Relaxed point defects in TeLa2O2 (I4/mmm)

Each is one defect in a periodic cell, named by the atoms that it adds and removes. Nearby atoms may have rearranged, and its site needn't be the most stable one. Unless it was free, the lattice is the bulk crystal's, which may come from another functional.

Te in place of one La atom (La23O24Te13, charge -1), relaxed in r2SCAN:
60
Lattice="8.2631 -8.2631 0 10.3289 2.0658 -6.578 10.3289 2.0658 6.578" pbc="T T T"
Te 14.464 -2.068 -6.542
La 16.487 -4.088 -4.472
La 12.445 -0.047 -4.481
O 12.405 -6.207 -3.256
O 16.405 -6.202 -3.28
O 10.323 -4.124 -3.251
O 14.461 -4.127 -3.251
O 22.719 -4.123 -3.269
O 18.59 -4.001 -3.27
O 8.255 -2.063 -3.28
O 12.403 -2.068 -3.262
O 16.516 -2.062 -3.26
O 20.671 -2.064 -3.278
O 10.333 -0.109 -3.279
O 6.197 -0.013 -3.27
O 14.463 -0.009 -3.253
O 18.599 -0.006 -3.251
O 12.515 2.059 -3.28
O 16.516 2.076 -3.255
Te 10.328 2.06 -2.884
La 10.3 -6.227 -2.125
La 6.199 -2.066 -2.064
La 22.722 -2.064 -2.064
La 18.622 2.099 -2.126
La 14.459 -6.205 -2.034
La 10.324 -2.067 -2.04
La 14.462 -2.066 -2.042
La 18.6 -2.059 -2.035
La 14.463 2.075 -2.035
Te 8.256 -4.164 0.007
Te 12.36 -4.17 0.026
Te 24.813 -4.118 0.027
Te 4.102 -0.014 0.02
Te 16.562 0.04 0.027
Te 20.674 0.029 0.019
Te 20.736 -4.057 0.059
Te 16.442 -4.044 0.061
Te 8.181 -0.082 0.064
Te 12.48 -0.089 0.06
La 10.327 2.066 1.941
La 10.359 -6.163 2.091
La 14.453 -6.197 2.101
La 6.205 -2.058 2.137
La 10.33 -2.069 2.099
La 14.459 -2.067 2.125
La 18.592 -2.064 2.1
La 22.718 -2.078 2.135
La 18.552 2.029 2.084
La 14.464 2.062 2.101
O 16.536 -6.196 3.223
O 18.591 -4.141 3.218
O 10.33 0.012 3.218
O 12.384 2.065 3.223
O 14.454 -4.141 3.315
O 12.386 -2.07 3.322
O 16.535 -2.061 3.32
O 14.466 0.008 3.315
La 16.552 -4.155 4.448
La 12.37 0.026 4.448
Te 10.332 2.065 6.421

Te in place of one La atom (La23O24Te13, charge -3), loosely relaxed in r2SCAN:
60
Lattice="8.2631 -8.2631 0 10.3289 2.0658 -6.578 10.3289 2.0658 6.578" pbc="T T T"
La 12.372 0.009 -4.547
La 16.582 -4.202 -4.445
La 12.415 -4.081 -4.412
La 16.462 -0.048 -4.405
O 10.313 -0.313 -3.71
O 12.696 2.071 -3.705
O 16.341 -6.228 -3.45
O 18.61 -3.957 -3.459
O 10.314 -4.075 -3.251
O 16.452 2.06 -3.252
O 12.412 -6.163 -3.249
O 14.468 -4.125 -3.237
O 12.417 -2.056 -3.218
O 16.498 -2.095 -3.235
O 14.435 -0.04 -3.215
O 18.55 -0.041 -3.244
La 10.32 -6.167 -2.117
La 14.542 -6.213 -2.088
La 18.598 -2.17 -2.088
La 14.464 -2.088 -2.055
La 22.695 -2.056 -2.068
La 6.173 -2.048 -2.068
La 10.284 -1.92 -2.139
La 14.305 2.096 -2.134
La 18.549 2.055 -2.12
Te 10.699 1.67 -1.233
Te 8.248 -4.163 -0.059
Te 24.81 -4.135 -0.052
Te 4.083 0.04 -0.105
Te 20.615 0.023 -0.112
Te 12.386 -4.092 0.024
Te 16.476 -0.004 0.041
Te 24.778 0.003 0
Te 16.467 -4.107 0.056
Te 12.421 -0.009 0.063
Te 20.855 -3.877 0.175
Te 8.007 -0.232 0.175
La 18.551 -6.168 2.009
La 10.281 -6.208 2.05
La 14.415 -6.218 2.119
La 10.267 -2.104 2.13
La 14.473 -2.097 2.139
La 18.592 -2.032 2.112
La 14.478 2.117 2.128
La 18.589 2.102 2.052
O 10.29 0.004 3.24
O 16.491 -6.203 3.273
O 12.391 -6.141 3.307
O 10.342 -4.11 3.307
O 14.46 -4.125 3.31
O 18.579 -4.108 3.264
O 16.504 -2.077 3.316
O 12.381 -2.042 3.277
O 14.425 0.005 3.266
O 18.521 -0.007 3.303
O 16.49 2.044 3.308
O 12.376 2.093 3.25
La 12.356 0.032 4.443
La 16.53 -4.148 4.486
Te 18.575 -6.194 6.472

Te in place of one La atom (La23O24Te13, charge -5), loosely relaxed in r2SCAN:
60
Lattice="8.2631 -8.2631 0 10.3289 2.0658 -6.578 10.3289 2.0658 6.578" pbc="T T T"
Te 14.461 -2.061 -6.551
La 16.529 -4.12 -4.569
La 12.416 -0.004 -4.527
La 12.45 -4.117 -4.354
La 16.479 -0.079 -4.332
O 16.158 -6.196 -3.883
O 18.6 -3.816 -3.765
O 10.362 -0.343 -3.75
O 12.671 2.05 -3.632
O 22.71 -4.111 -3.254
O 20.689 -2.099 -3.25
O 12.452 -6.183 -3.237
O 10.344 -4.076 -3.244
O 14.494 -4.109 -3.172
O 8.239 -2.053 -3.239
O 12.439 -2.07 -3.191
O 16.49 -2.111 -3.168
O 18.573 -0.096 -3.203
O 6.235 -0.029 -3.217
O 14.443 -0.048 -3.171
O 16.455 2.044 -3.231
La 10.34 -6.185 -2.162
La 18.577 2.049 -2.161
La 14.816 -6.198 -2.077
La 18.594 -2.323 -2.091
La 10.327 -1.863 -2.101
La 14.298 2.064 -2.089
La 14.451 -2.089 -1.952
La 22.69 -2.091 -2.027
La 6.222 -2.036 -2.011
Te 18.239 -6.188 -1.408
Te 8.266 -4.161 -0.128
Te 24.751 -4.124 -0.146
Te 4.113 0.012 -0.087
Te 20.657 -0.029 -0.115
Te 12.334 -4.177 0.039
Te 16.574 0.078 0.036
Te 20.827 -3.95 0.187
Te 12.548 -0.149 0.187
Te 16.298 -3.87 0.275
Te 8.02 -0.283 0.275
La 18.557 -6.197 1.827
La 10.321 -6.243 2.007
La 18.624 2.057 1.995
La 14.393 -6.209 2.14
La 10.291 -2.137 2.147
La 18.596 -2.011 2.144
La 14.432 -2.037 2.224
La 14.527 2.102 2.166
O 16.506 -6.215 3.206
O 18.594 -4.123 3.201
O 10.294 -0.005 3.201
O 12.389 2.084 3.209
O 14.437 -4.141 3.358
O 12.349 -2.059 3.376
O 16.532 -2.048 3.377
O 14.455 0.047 3.374
La 16.562 -4.17 4.42
La 12.326 0.066 4.433
Te 10.32 2.052 6.431

Te in place of one La atom (La23O24Te13, charge -2, atomic moments summing to 0.6 μB), loosely relaxed in r2SCAN:
60
Lattice="8.2631 -8.2631 0 10.3289 2.0658 -6.578 10.3289 2.0658 6.578" pbc="T T T"
La 16.572 -4.19 -4.465
La 12.332 0.047 -4.473
O 16.3 -6.214 -3.487
O 18.598 -3.915 -3.485
O 10.308 -0.222 -3.486
O 12.61 2.074 -3.494
O 12.4 -6.185 -3.287
O 10.33 -4.124 -3.284
O 14.445 -4.118 -3.271
O 12.407 -2.076 -3.273
O 16.496 -2.063 -3.275
O 14.455 -0.027 -3.269
O 18.567 -0.022 -3.283
O 16.501 2.047 -3.287
La 10.341 -6.181 -2.096
La 14.51 -6.213 -2.127
La 6.182 -2.072 -2.099
La 14.455 -2.072 -2.112
La 18.597 -2.128 -2.126
La 22.718 -2.063 -2.095
La 10.304 -2.014 -2.134
La 18.561 2.038 -2.094
La 14.394 2.08 -2.13
Te 10.321 2.061 -1.001
Te 16.545 -4.164 -0.056
Te 24.779 -4.16 -0.052
Te 8.272 -4.127 -0.056
Te 4.119 0.024 -0.053
Te 12.361 0.02 -0.053
Te 20.628 -0.009 -0.054
Te 12.431 -4.087 0.021
Te 16.453 -0.04 0.016
Te 20.778 -3.992 0.071
Te 8.125 -0.147 0.076
La 10.284 -6.238 2.105
La 14.435 -6.225 2.106
La 6.152 -2.107 2.111
La 10.295 -2.089 2.11
La 14.455 -2.075 2.114
La 18.598 -2.058 2.109
La 22.747 -2.033 2.113
La 10.309 2.062 2.137
La 14.465 2.084 2.109
La 18.618 2.097 2.105
O 12.422 -6.158 3.294
O 16.491 -6.209 3.309
O 10.361 -4.099 3.292
O 14.47 -4.128 3.267
O 18.585 -4.117 3.302
O 16.506 -2.092 3.276
O 12.397 -2.046 3.269
O 10.312 -0.025 3.296
O 14.428 -0.011 3.261
O 18.539 -0.04 3.287
O 16.48 2.022 3.294
O 12.4 2.065 3.301
La 16.512 -4.135 4.498
La 12.386 -0.004 4.497
Te 10.318 2.064 6.502
Te 14.451 -2.07 6.566

Te in place of one La atom (La23O24Te13, charge -4, atomic moments summing to 0.6 μB), relaxed in r2SCAN:
60
Lattice="8.2631 -8.2631 0 10.3289 2.0658 -6.578 10.3289 2.0658 6.578" pbc="T T T"
Te 14.453 -2.068 -6.561
La 16.528 -4.149 -4.561
La 12.351 0.031 -4.455
La 12.449 -4.113 -4.38
La 16.493 -0.074 -4.385
O 16.179 -6.223 -3.791
O 18.604 -3.795 -3.805
O 10.311 -0.22 -3.512
O 12.607 2.073 -3.517
O 10.344 -4.108 -3.252
O 22.737 -4.12 -3.263
O 20.704 -2.094 -3.25
O 16.486 2.033 -3.254
O 12.462 -6.2 -3.232
O 14.481 -4.11 -3.193
O 12.415 -2.066 -3.216
O 16.488 -2.102 -3.199
O 6.206 -0.057 -3.245
O 18.583 -0.086 -3.234
O 14.448 -0.035 -3.211
La 10.343 -6.203 -2.145
La 14.68 -6.216 -2.114
La 18.603 -2.309 -2.114
La 10.313 -1.969 -2.095
La 18.584 2.034 -2.14
La 14.352 2.067 -2.092
La 6.211 -2.067 -2.047
La 14.453 -2.069 -2.007
La 22.713 -2.094 -2.042
Te 18.207 -5.809 -1.314
Te 24.792 -4.152 -0.137
Te 8.26 -4.149 -0.139
Te 4.119 -0.014 -0.059
Te 20.657 0.004 -0.062
Te 12.352 -4.168 0.032
Te 16.541 0.031 0.033
Te 12.476 -0.097 0.107
Te 16.329 -3.949 0.218
Te 20.898 -3.924 0.191
Te 8.066 -0.252 0.203
La 10.323 2.053 1.914
La 10.334 -6.244 2.016
La 18.624 2.048 2.022
La 14.416 -6.227 2.128
La 10.297 -2.133 2.135
La 18.601 -2.038 2.126
La 14.51 2.08 2.138
La 14.42 -2.047 2.174
O 16.521 -6.225 3.224
O 18.6 -4.143 3.217
O 10.309 -0.017 3.226
O 12.395 2.067 3.231
O 14.451 -4.143 3.323
O 16.519 -2.072 3.328
O 14.443 0.014 3.34
O 18.563 -0.024 3.308
O 12.366 -2.064 3.353
La 16.55 -4.17 4.431
La 12.347 0.033 4.462
Te 10.337 2.043 6.456

La in place of one O atom (La25O23Te12, charge +1, atomic moments summing to 1.3 μB), loosely relaxed in r2SCAN:
60
Lattice="8.2631 -8.2631 0 10.3289 2.0658 -6.578 10.3289 2.0658 6.578" pbc="T T T"
La 16.47 -4.152 -5.005
La 12.469 -0.054 -4.622
O 10.412 -0.126 -3.411
O 12.448 2.026 -3.405
O 16.632 -6.214 -3.309
O 22.69 -4.143 -3.265
O 12.441 -2.095 -3.34
O 8.286 -2.048 -3.275
O 14.484 -0.019 -3.342
O 16.521 2.043 -3.28
O 14.576 -4.163 -3.249
O 16.636 -2.105 -3.245
La 14.358 -6.328 -2.125
La 10.333 -6.196 -2.092
La 16.81 -4.192 -2.06
La 10.354 -2.127 -2.127
La 6.209 -2.047 -2.066
La 14.398 -1.983 -2.104
La 22.703 -2.048 -2.073
La 18.794 -1.769 -2.087
La 10.556 1.728 -2.13
La 14.482 2.043 -2.123
La 18.608 2.113 -2.082
Te 20.405 -4.166 -0.158
Te 8.295 0.092 -0.053
Te 24.69 -4.163 -0.014
Te 8.295 -4.098 0.015
Te 12.411 -4.141 -0.028
Te 0.018 0 0.002
Te 4.157 0.012 0.001
Te 12.457 -0.027 -0.011
Te 16.565 -0.025 -0.031
Te 20.698 0.008 0.013
Te 16.394 -4.076 0.816
La 10.415 -6.192 2.034
La 10.388 -1.997 2.016
La 18.581 -6.166 2.127
La 6.238 -2.092 2.086
La 22.789 -2.081 2.099
La 18.588 -2.049 2.139
La 14.437 2.031 2.055
La 18.603 2.056 2.068
La 14.431 -6.203 2.155
La 14.423 -2.025 2.192
O 22.716 -4.156 3.231
O 10.351 -4.1 3.199
O 8.324 -1.962 3.202
O 16.517 2.043 3.23
O 20.702 -2.075 3.263
O 12.36 -2.027 3.319
O 10.347 0.031 3.274
O 14.445 0.048 3.315
O 12.401 2.085 3.275
O 16.514 -6.227 3.359
O 14.373 -4.122 3.4
O 18.634 -4.104 3.359
O 16.52 -1.983 3.383
La 16.512 -4.104 4.477
La 12.375 0.042 4.489
Te 14.458 -2.046 6.555

La in place of one O atom (La25O23Te12, charge +3), loosely relaxed in r2SCAN:
60
Lattice="8.2631 -8.2631 0 10.3289 2.0658 -6.578 10.3289 2.0658 6.578" pbc="T T T"
Te 18.562 -6.181 -6.567
La 16.365 -4.153 -5.063
La 12.47 -0.057 -4.592
O 12.427 2.005 -3.355
O 14.64 -4.158 -3.263
O 22.687 -4.139 -3.279
O 8.281 -2.059 -3.287
O 12.449 -2.114 -3.314
O 10.416 -0.129 -3.343
O 14.495 -0.045 -3.309
O 16.525 2.052 -3.294
O 16.634 -6.19 -3.187
O 16.65 -2.125 -3.146
La 16.973 -4.178 -2.256
La 14.33 -6.313 -2.064
La 10.31 -6.207 -2.099
La 10.335 -2.179 -2.109
La 6.206 -2.061 -2.07
La 14.369 -1.994 -2.057
La 22.729 -2.041 -2.098
La 14.498 2.053 -2.117
La 18.617 2.167 -2.088
La 18.85 -1.671 -1.979
La 10.606 1.643 -2.018
Te 20.388 -4.157 -0.215
Te 12.363 -4.152 -0.024
Te 8.248 -4.143 0.023
Te 24.7 -4.134 -0.019
Te 4.128 -0.01 0.022
Te 8.288 0.019 -0.025
Te 12.478 -0.048 0.012
Te 16.573 0.037 -0.009
Te 20.732 0.038 0.035
Te 16.348 -4.069 0.58
La 10.38 -1.999 2.018
La 10.382 -6.196 2.068
La 14.417 -6.204 2.113
La 18.585 -6.174 2.09
La 6.243 -2.064 2.111
La 18.579 -2.052 2.102
La 22.768 -2.083 2.099
La 14.454 2.038 2.075
La 18.604 2.033 2.11
La 14.425 -2.018 2.155
O 10.327 -4.09 3.242
O 20.687 -2.092 3.24
O 16.51 -6.193 3.294
O 14.407 -4.12 3.333
O 18.609 -4.11 3.294
O 22.731 -4.144 3.258
O 8.327 -1.962 3.264
O 12.368 -2.028 3.304
O 16.521 -2.01 3.327
O 10.344 0.041 3.262
O 14.455 0.047 3.309
O 12.398 2.091 3.256
O 16.532 2.076 3.277
La 16.527 -4.102 4.403
La 12.374 0.047 4.472
Te 14.47 -2.055 6.555

La in place of one O atom (La25O23Te12, charge +5), loosely relaxed in r2SCAN:
60
Lattice="8.2631 -8.2631 0 10.3289 2.0658 -6.578 10.3289 2.0658 6.578" pbc="T T T"
Te 18.481 -6.092 -6.427
La 15.997 -4.103 -5.228
La 12.438 -0.036 -4.508
O 14.634 -4.162 -3.432
O 12.411 -6.182 -3.29
O 12.442 -2.154 -3.285
O 8.28 -2.082 -3.268
O 20.484 -2.123 -3.265
O 14.501 -0.058 -3.291
O 6.256 0.057 -3.269
O 12.264 2.088 -3.258
O 16.759 -2.242 -3.161
O 10.406 -0.165 -3.23
O 16.774 -6.077 -3.1
La 17.651 -4.157 -2.592
La 10.308 -6.235 -2.097
La 14.43 -6.216 -2.078
La 10.33 -2.26 -2.062
La 6.205 -2.054 -2.077
La 14.453 -2.087 -2.104
La 22.704 -2.065 -2.135
La 14.474 2.059 -2.129
La 18.595 2.25 -2.079
La 18.836 -1.424 -1.726
La 10.597 1.405 -1.721
Te 20.397 -4.129 -0.228
Te 24.601 -4.173 -0.083
Te 12.366 -4.169 -0.012
Te 8.241 -0.064 0.043
Te 4.115 -0.018 0.029
Te 16.534 0.107 0.039
Te 8.19 -4.208 0.107
Te 16.393 -4.096 0.114
Te 12.57 -0.136 0.088
Te 20.778 0.139 0.104
La 10.498 -6.202 1.968
La 14.447 -6.203 2.059
La 18.603 -6.177 2.086
La 18.553 -2.053 2.097
La 22.655 -2.094 2.083
La 6.25 -2.044 2.127
La 10.328 -2.028 2.061
La 14.43 -2.041 2.128
La 14.484 2.059 2.117
La 18.644 2.039 2.163
O 12.364 -6.208 3.237
O 16.517 -6.154 3.241
O 14.417 -4.132 3.269
O 18.58 -4.123 3.255
O 12.334 -2.068 3.293
O 20.639 -2.123 3.255
O 16.52 -2.039 3.283
O 8.298 -1.921 3.34
O 6.189 0.012 3.278
O 14.466 0.035 3.305
O 10.327 0.053 3.281
O 12.394 2.093 3.264
La 16.523 -4.094 4.375
La 12.378 0.035 4.46
Te 14.371 -1.971 6.469

La in place of one O atom (La25O23Te12, charge -1), loosely relaxed in r2SCAN:
60
Lattice="8.2631 -8.2631 0 10.3289 2.0658 -6.578 10.3289 2.0658 6.578" pbc="T T T"
La 16.276 -4.13 -5.13
La 12.401 0.024 -4.474
La 20.529 -4.14 -4.353
O 16.34 -6.159 -3.519
O 16.371 -2.099 -3.492
O 14.429 -4.126 -3.357
O 12.396 -6.203 -3.276
O 22.713 -4.149 -3.271
O 8.287 -2.035 -3.27
O 12.389 -2.05 -3.299
O 14.465 -0.006 -3.302
O 18.629 -0.012 -3.263
O 12.465 2.036 -3.261
O 10.346 -4.125 -3.247
O 10.361 0.018 -3.241
La 17.28 -4.154 -2.566
La 14.462 -6.196 -2.12
La 10.341 -2.058 -2.075
La 14.469 -2.065 -2.133
La 22.758 -2.075 -2.106
La 6.206 -2.041 -2.086
La 14.503 2.046 -2.105
La 18.6 2.058 -2.095
La 10.351 -6.198 -2.045
La 18.832 -1.915 -1.817
La 10.588 1.907 -1.783
Te 24.714 -4.186 -0.104
Te 8.255 -4.12 -0.05
Te 12.393 -4.134 -0.001
Te 12.461 -0.05 0.043
Te 4.142 -0.023 0.001
Te 8.27 0.008 0.003
Te 16.543 -0.002 0.002
Te 20.692 0.072 0.048
Te 20.695 -4.106 0.063
Te 16.509 -4.13 0.37
La 14.428 -6.228 2.096
La 6.228 -2.12 2.093
La 10.343 -2.088 2.098
La 14.464 -2.054 2.106
La 22.71 -2.071 2.114
La 10.342 2.056 2.146
La 14.462 2.066 2.106
La 18.618 2.114 2.116
La 18.611 -2.043 2.159
O 16.529 -6.226 3.3
O 10.398 -4.101 3.314
O 14.454 -4.139 3.274
O 18.632 -4.128 3.316
O 12.404 -2.053 3.287
O 16.537 -2.032 3.312
O 6.217 -0.026 3.28
O 10.342 -0.018 3.287
O 14.465 0.013 3.285
O 12.413 2.065 3.309
O 16.519 2.055 3.287
La 16.541 -4.134 4.423
La 12.406 0.003 4.482
Te 18.593 -6.184 6.533
Te 14.381 -2.025 6.469

La in place of one O atom (La25O23Te12, charge -3), loosely relaxed in r2SCAN:
60
Lattice="8.2631 -8.2631 0 10.3289 2.0658 -6.578 10.3289 2.0658 6.578" pbc="T T T"
La 16.481 -4.159 -4.875
La 12.501 -0.103 -4.583
La 20.545 -4.142 -4.403
O 10.402 -0.186 -3.453
O 12.513 1.934 -3.428
O 16.579 -6.232 -3.307
O 14.454 -4.162 -3.253
O 12.454 -2.126 -3.3
O 16.566 -2.072 -3.299
O 14.509 -0.068 -3.292
O 6.223 0.002 -3.293
O 16.492 2.042 -3.267
O 12.422 -6.211 -3.242
O 22.656 -4.138 -3.164
La 10.34 -2.158 -2.166
La 10.305 -6.188 -2.093
La 14.543 -6.201 -2.069
La 17.555 -4.163 -2.126
La 14.537 -2.117 -2.074
La 6.226 -2.047 -2.083
La 22.663 -2.039 -2.055
La 18.782 -1.696 -2.085
La 10.555 1.666 -2.086
La 14.45 2.026 -2.087
La 18.6 2.14 -2.123
Te 20.643 -4.169 0.022
Te 8.246 -4.119 -0.04
Te 12.272 -4.141 -0.012
Te 24.737 -4.123 -0.014
Te 12.493 -0.057 0.023
Te 4.18 0.001 -0.002
Te 8.296 -0.002 -0.045
Te 16.563 0.009 0
Te 20.7 0.052 0.004
Te 16.097 -4.118 0.525
La 18.528 -6.117 2.017
La 18.527 -2.105 2.027
La 10.392 -1.986 1.987
La 6.209 -2.104 2.084
La 22.793 -2.121 2.113
La 14.464 2.1 2.115
La 18.595 2.073 2.072
La 14.336 -6.191 2.186
La 14.414 -2.027 2.204
O 8.327 -1.892 3.144
O 10.408 -4.013 3.168
O 20.658 -2.094 3.234
O 18.587 -0.02 3.244
O 10.334 0.084 3.222
O 16.473 -6.198 3.315
O 18.568 -4.114 3.295
O 12.351 -1.984 3.33
O 16.496 -2.016 3.348
O 14.453 0.068 3.337
O 12.381 2.111 3.269
O 14.345 -4.11 3.414
La 16.492 -4.113 4.518
La 12.351 0.085 4.471
Te 14.422 -2.05 6.544
Te 10.345 2.046 6.545

La in place of one O atom (La25O23Te12, charge +2, atomic moments summing to 0.6 μB), loosely relaxed in r2SCAN:
60
Lattice="8.2631 -8.2631 0 10.3289 2.0658 -6.578 10.3289 2.0658 6.578" pbc="T T T"
La 16.466 -4.132 -5.105
La 12.494 -0.076 -4.613
O 10.441 -0.124 -3.364
O 12.478 1.994 -3.383
O 16.621 -6.249 -3.258
O 22.692 -4.139 -3.273
O 12.466 -2.116 -3.318
O 8.283 -2.04 -3.273
O 14.518 -0.059 -3.316
O 14.619 -4.179 -3.226
O 16.664 -2.16 -3.151
La 16.935 -4.319 -2.219
La 14.3 -6.331 -2.089
La 10.297 -6.201 -2.096
La 10.352 -2.157 -2.116
La 6.197 -2.042 -2.062
La 14.407 -2.015 -2.068
La 22.712 -2.046 -2.079
La 10.653 1.673 -2.073
La 14.525 2.048 -2.124
La 18.61 2.154 -2.089
La 18.806 -1.739 -2.013
Te 20.421 -4.173 -0.158
Te 12.372 -4.151 -0.024
Te 8.286 -4.086 0.01
Te 24.674 -4.149 -0.022
Te 12.469 -0.052 -0.003
Te 0.01 -0.003 -0.004
Te 4.144 0 0.013
Te 16.566 0.041 -0.014
Te 20.712 0.019 0.034
Te 8.301 0.094 -0.041
Te 16.347 -3.998 0.627
La 10.374 -2.005 2.032
La 10.389 -6.199 2.069
La 14.425 -6.183 2.122
La 18.561 -6.151 2.1
La 6.25 -2.093 2.103
La 22.779 -2.084 2.096
La 18.57 -2.038 2.128
La 14.43 2.038 2.052
La 18.605 2.038 2.081
La 14.408 -2.003 2.193
O 10.325 -4.099 3.241
O 22.709 -4.15 3.245
O 16.501 -6.194 3.313
O 18.606 -4.096 3.318
O 20.694 -2.081 3.251
O 8.32 -1.98 3.263
O 12.343 -2.019 3.325
O 6.206 -0.018 3.272
O 10.328 0.047 3.259
O 14.434 0.066 3.321
O 12.38 2.098 3.253
O 16.513 2.069 3.253
O 14.376 -4.109 3.357
O 16.512 -1.976 3.365
La 16.495 -4.091 4.462
La 12.356 0.062 4.483
Te 14.444 -2.024 6.552

La in place of one O atom (La25O23Te12, charge +4, atomic moments summing to 0.4 μB), loosely relaxed in r2SCAN:
60
Lattice="8.2631 -8.2631 0 10.3289 2.0658 -6.578 10.3289 2.0658 6.578" pbc="T T T"
Te 18.531 -6.164 -6.53
La 16.235 -4.157 -5.161
La 12.478 -0.062 -4.575
O 14.721 -4.165 -3.29
O 22.677 -4.142 -3.287
O 8.285 -2.067 -3.277
O 12.462 -2.142 -3.303
O 10.428 -0.157 -3.321
O 14.507 -0.057 -3.306
O 6.218 0.021 -3.292
O 12.402 1.997 -3.326
O 16.689 -6.182 -3.163
O 16.7 -2.141 -3.143
La 17.098 -4.174 -2.305
La 14.349 -6.309 -2.06
La 10.302 -6.216 -2.097
La 10.336 -2.209 -2.091
La 6.209 -2.059 -2.068
La 14.396 -2.005 -2.06
La 22.722 -2.041 -2.106
La 14.499 2.046 -2.117
La 18.612 2.2 -2.089
La 18.861 -1.576 -1.918
La 10.628 1.547 -1.946
Te 20.378 -4.151 -0.236
Te 12.353 -4.166 -0.023
Te 24.661 -4.143 -0.034
Te 12.498 -0.058 0.033
Te 4.111 -0.015 0.025
Te 8.286 0.001 -0.021
Te 16.572 0.06 0.002
Te 8.214 -4.17 0.051
Te 20.761 0.066 0.069
Te 16.307 -4.069 0.483
La 10.377 -1.996 2.024
La 10.395 -6.198 2.079
La 14.405 -6.207 2.099
La 18.592 -6.177 2.08
La 6.253 -2.054 2.107
La 22.724 -2.087 2.099
La 18.57 -2.043 2.092
La 14.462 2.043 2.086
La 18.621 2.028 2.121
La 14.414 -2.007 2.155
O 20.674 -2.102 3.239
O 16.506 -6.18 3.267
O 10.294 -4.092 3.261
O 14.401 -4.119 3.314
O 18.598 -4.11 3.264
O 22.739 -4.13 3.269
O 12.358 -2.027 3.31
O 16.52 -2.012 3.309
O 8.326 -1.936 3.274
O 6.194 -0.005 3.282
O 10.341 0.053 3.269
O 14.458 0.054 3.318
O 12.396 2.099 3.255
La 16.522 -4.097 4.366
La 12.372 0.052 4.473
Te 14.436 -2.04 6.527

La in place of one O atom (La25O23Te12, charge -2, atomic moments summing to 0.5 μB), loosely relaxed in r2SCAN:
60
Lattice="8.2631 -8.2631 0 10.3289 2.0658 -6.578 10.3289 2.0658 6.578" pbc="T T T"
La 16.119 -4.139 -5.172
La 12.378 0.049 -4.438
La 8.316 0.082 -4.44
La 20.484 -4.146 -4.344
O 16.29 -6.093 -3.615
O 16.341 -2.154 -3.572
O 14.347 -4.115 -3.393
O 12.382 -6.195 -3.274
O 22.727 -4.156 -3.291
O 8.283 -2.017 -3.256
O 12.371 -2.03 -3.291
O 6.198 0.013 -3.279
O 14.478 -0.024 -3.306
O 10.332 -4.111 -3.227
O 10.347 0.042 -3.208
O 18.629 -0.041 -3.231
O 12.488 2.044 -3.231
La 17.425 -4.144 -2.682
La 14.481 -2.09 -2.16
La 14.472 -6.149 -2.144
La 22.777 -2.088 -2.12
La 6.207 -2.026 -2.081
La 10.335 -2.016 -2.055
La 14.519 2.032 -2.116
La 18.599 2.025 -2.091
La 10.348 -6.193 -2.037
La 18.893 -2.019 -1.684
La 10.642 2.025 -1.645
Te 24.678 -4.232 -0.139
Te 8.251 -4.137 -0.044
Te 12.405 -4.126 -0.007
Te 4.149 -0.016 -0.004
Te 8.268 0.002 0.004
Te 16.545 -0.016 0.006
Te 20.725 -4.113 0.108
Te 12.474 -0.063 0.064
Te 20.692 0.096 0.068
Te 16.545 -4.151 0.297
La 14.437 -6.241 2.083
La 6.256 -2.156 2.099
La 10.328 -2.119 2.13
La 14.473 -2.056 2.093
La 22.651 -2.05 2.099
La 14.468 2.073 2.117
La 18.605 -2.026 2.168
La 10.343 2.038 2.153
O 16.527 -6.241 3.298
O 10.428 -4.119 3.338
O 14.467 -4.143 3.257
O 18.633 -4.129 3.309
O 12.416 -2.059 3.283
O 16.535 -2.03 3.312
O 6.232 -0.043 3.267
O 10.339 -0.042 3.298
O 14.474 0.014 3.281
O 12.416 2.063 3.318
La 16.546 -4.144 4.406
La 12.41 -0.002 4.483
Te 14.343 -1.975 6.437
Te 18.579 -6.171 6.53

La in place of one Te atom (La25O24Te11, charge +1, atomic moments summing to 1.9 μB), loosely relaxed in r2SCAN:
60
Lattice="8.2631 -8.2631 0 10.3289 2.0658 -6.578 10.3289 2.0658 6.578" pbc="T T T"
La 16.502 -4.121 -4.366
La 20.671 -4.105 -4.354
La 12.401 -0.017 -4.361
O 16.496 -6.208 -3.183
O 14.435 -4.12 -3.222
O 18.588 -4.111 -3.174
O 22.76 -4.115 -3.221
O 8.227 -2.115 -3.219
O 12.397 -2.081 -3.222
O 16.508 -2.049 -3.23
O 20.666 -2.017 -3.225
O 6.137 -0.02 -3.217
O 10.308 -0.02 -3.175
O 14.469 -0.01 -3.221
O 12.402 2.072 -3.182
La 14.424 -6.196 -2.063
La 6.136 -2.113 -2.104
La 10.319 -2.094 -2.063
La 18.581 -2.035 -2.063
La 22.76 -2.017 -2.107
La 14.478 2.069 -2.062
La 18.582 -6.196 -2.034
La 14.455 -2.065 -2.017
Te 8.26 -4.584 0.003
Te 16.545 -4.161 0.001
Te 12.379 -4.13 0.001
Te 25.231 -4.145 -0.001
La 28.903 -4.127 0.004
Te 20.794 -3.989 -0.008
Te 8.102 -0.141 0.006
Te 3.678 0.011 0.004
Te 12.354 0.034 -0.002
Te 16.521 0 0
Te 24.777 0.001 0.001
Te 20.645 0.449 0
La 18.582 -6.196 2.035
La 14.45 -2.068 2.016
La 14.422 -6.198 2.062
La 6.139 -2.111 2.105
La 10.317 -2.094 2.061
La 18.58 -2.037 2.065
La 22.762 -2.018 2.105
La 14.477 2.067 2.063
La 18.552 2.035 2.224
O 16.497 -6.204 3.18
O 14.433 -4.121 3.223
O 18.593 -4.11 3.175
O 22.764 -4.11 3.217
O 8.233 -2.112 3.224
O 12.393 -2.083 3.224
O 16.504 -2.052 3.226
O 20.672 -2.015 3.221
O 6.14 -0.014 3.222
O 10.312 -0.019 3.175
O 14.467 -0.011 3.218
O 12.403 2.078 3.185
La 16.504 -4.118 4.363
La 20.678 -4.1 4.356
La 8.229 -0.024 4.354
La 12.402 -0.014 4.362
